Relaxed surfaces of SnTi4Mn2Co (R-3m)

Miller indices refer to the conventional cell with roughly a = 4.4 Å, c = 21.7 Å. A slab's termination, or an adsorbate's site, needn't be the most stable one. Unless it was free, the lattice is the bulk crystal's, which may come from another functional.

A (0001) slab (4 Co, 8 Mn, 4 Sn and 16 Ti atoms, net moment 13.6 μB), relaxed in r2SCAN:
32
Lattice="4.4276 0 0 0 7.6689 0 0 0 29.2745" pbc="T T F"
Sn 0 7.645 7.424
Ti 2.214 1.561 8.38
Ti 0 4.825 8.491
Mn 2.214 6.505 8.946
Mn 0 2.41 9.338
Ti 2.214 3.812 10.076
Ti 0 7.65 10.255
Co 2.214 1.239 10.909
Co 0 5.07 10.919
Ti 0 2.572 11.79
Ti 2.214 6.335 11.769
Mn 0 0.012 12.939
Mn 2.214 3.82 12.913
Ti 2.214 1.274 13.428
Ti 0 5.12 13.444
Sn 0 2.553 14.635
Sn 2.214 6.394 14.64
Ti 0 0.004 15.846
Ti 2.214 3.827 15.83
Mn 2.214 1.266 16.336
Mn 0 5.127 16.361
Ti 0 2.612 17.505
Ti 2.214 6.375 17.485
Co 0 0.039 18.365
Co 2.214 3.877 18.355
Ti 2.214 1.297 19.019
Ti 0 5.135 19.198
Mn 2.214 6.537 19.937
Mn 0 2.442 20.329
Ti 2.214 4.122 20.784
Ti 0 7.386 20.895
Sn 2.214 1.302 21.85

A (0001) slab (2 Co, 4 Mn, 2 Sn and 8 Ti atoms, net moment 6.2 μB), relaxed in r2SCAN with the first 6 atoms held:
16
Lattice="4.4276 0 0 -2.2138 3.8344 0 0 0 28.1139" pbc="T T F"
Ti 0 2.556 11.774
Mn 0 0 12.911
Ti 2.214 1.278 13.477
Sn 0 2.556 14.637
Ti 0 0 15.798
Mn 2.214 1.278 16.364
Sn 0 0 7.32
Ti 2.214 1.278 8.631
Mn 0 2.556 8.804
Ti 0 0 10.213
Co 2.214 1.278 11.067
Ti 0 2.556 17.488
Co 0 0 18.332
Ti 2.214 1.278 19.209
Mn 0 2.556 19.925
Ti 0 0 20.713

A (11-20) slab (5 Co, 10 Mn, 5 Sn and 20 Ti atoms, net moment 12.3 μB), relaxed in r2SCAN:
40
Lattice="7.6689 0 0 2.5563 7.2873 0 0 0 23.5553" pbc="T T F"
Sn 0 0 7.053
Ti 5.06 1.223 7.226
Ti 5.165 6.064 7.226
Mn 2.464 1.693 7.452
Ti 7.561 2.875 7.488
Ti 2.664 4.412 7.488
Mn 7.761 5.594 7.452
Co 5.113 3.644 7.697
Mn 6.319 1.695 9.449
Mn 3.906 5.592 9.449
Sn 3.834 0 9.506
Ti 1.206 1.115 9.516
Ti 9.019 6.172 9.516
Ti 3.802 2.829 9.606
Co 1.278 3.644 9.578
Ti 6.423 4.458 9.606
Sn 0 0 11.778
Ti 5.102 1.152 11.778
Mn 2.52 1.729 11.778
Ti 7.675 2.866 11.778
Co 5.113 3.644 11.778
Ti 2.55 4.421 11.778
Mn 7.705 5.558 11.778
Ti 5.123 6.135 11.778
Ti 3.802 2.829 13.949
Ti 6.423 4.458 13.949
Sn 3.834 0 14.05
Ti 1.206 1.115 14.039
Co 1.278 3.644 13.978
Ti 9.019 6.172 14.039
Mn 6.319 1.695 14.106
Mn 3.906 5.592 14.106
Co 5.113 3.644 15.858
Mn 2.464 1.693 16.103
Ti 7.561 2.875 16.067
Ti 2.664 4.412 16.067
Mn 7.761 5.594 16.103
Ti 5.06 1.223 16.33
Ti 5.165 6.064 16.33
Sn 0 0 16.502

A (01-12) slab (3 Co, 6 Mn, 3 Sn and 12 Ti atoms, net moment 9.1 μB), relaxed in r2SCAN:
24
Lattice="4.4276 0 0 0 7.7226 0 0 0 25.4918" pbc="T T F"
Mn 0 5.103 7.518
Ti 0 0.669 8.34
Ti 2.214 3.595 8.517
Sn 2.214 6.555 8.732
Co 0 2.716 9.487
Ti 0 5.142 9.976
Ti 2.214 1.397 10.136
Mn 0 0.029 10.748
Mn 2.214 3.976 10.998
Ti 2.214 6.673 11.77
Ti 0 2.503 11.9
Co 2.214 1.323 12.746
Sn 0 5.184 12.746
Ti 0 0.142 13.592
Ti 2.214 3.695 13.722
Mn 2.214 6.393 14.494
Mn 0 2.617 14.743
Ti 2.214 1.248 15.356
Ti 0 5.226 15.516
Co 0 7.652 16.005
Sn 2.214 3.813 16.76
Ti 2.214 6.774 16.975
Ti 0 1.977 17.152
Mn 0 5.265 17.974

A (01-15) slab (8 Co, 16 Mn, 8 Sn and 32 Ti atoms, net moment 23 μB), relaxed in r2SCAN:
64
Lattice="8.8553 0 0 2.2138 9.6925 0 0 0 26.2315" pbc="T T F"
Mn 8.848 5.519 7.639
Co 8.849 7.89 7.9
Ti 2.351 7.012 7.989
Ti 6.502 7.019 8.001
Mn 4.425 5.18 8.15
Sn 4.398 2.367 8.516
Sn 8.89 1.968 8.594
Ti 2.039 3.988 8.635
Ti 6.802 3.966 8.644
Ti 2.393 0.376 8.89
Ti 6.489 0.521 8.899
Mn 2.155 8.868 9.635
Mn 6.676 8.718 9.744
Ti 8.856 7.009 9.936
Ti 4.418 7.204 9.855
Co 2.268 5.729 10.325
Co 6.58 5.729 10.319
Mn 2.242 2.518 10.736
Ti 8.848 4.206 10.675
Ti 4.433 4.282 10.729
Mn 6.604 2.579 10.793
Ti 4.436 1.315 11.302
Ti 8.836 1.37 11.446
Sn 8.853 9.315 11.595
Sn 4.424 9.351 11.649
Ti 2.213 7.604 11.948
Ti 6.637 7.576 11.981
Mn 4.41 6.222 12.499
Mn 8.871 6.229 12.54
Ti 2.192 4.564 12.697
Ti 6.665 4.578 12.722
Co 4.435 3.149 13.074
Co 8.848 3.174 13.157
Ti 6.618 1.746 13.51
Ti 2.236 1.76 13.535
Mn 4.412 0.095 13.692
Mn 8.873 0.101 13.733
Ti 4.428 8.412 14.284
Ti 8.86 8.44 14.251
Sn 2.217 6.665 14.583
Sn 6.644 6.702 14.636
Ti 4.447 4.954 14.786
Ti 8.847 5.009 14.929
Mn 6.679 3.745 15.439
Ti 8.85 2.041 15.502
Mn 2.185 3.805 15.496
Ti 4.435 2.117 15.556
Co 2.159 0.594 15.907
Co 6.703 0.595 15.913
Ti 6.641 9.007 16.296
Ti 2.224 8.812 16.377
Mn 8.821 7.299 16.488
Mn 4.487 7.148 16.597
Ti 6.794 5.803 17.333
Ti 2.034 5.948 17.342
Ti 2.389 2.336 17.596
Ti 6.48 2.358 17.588
Sn 4.393 4.356 17.638
Sn 8.885 3.956 17.715
Mn 8.858 1.144 18.081
Ti 4.29 9.004 18.242
Ti 8.994 8.997 18.23
Co 6.648 8.126 18.331
Mn 4.434 0.805 18.592
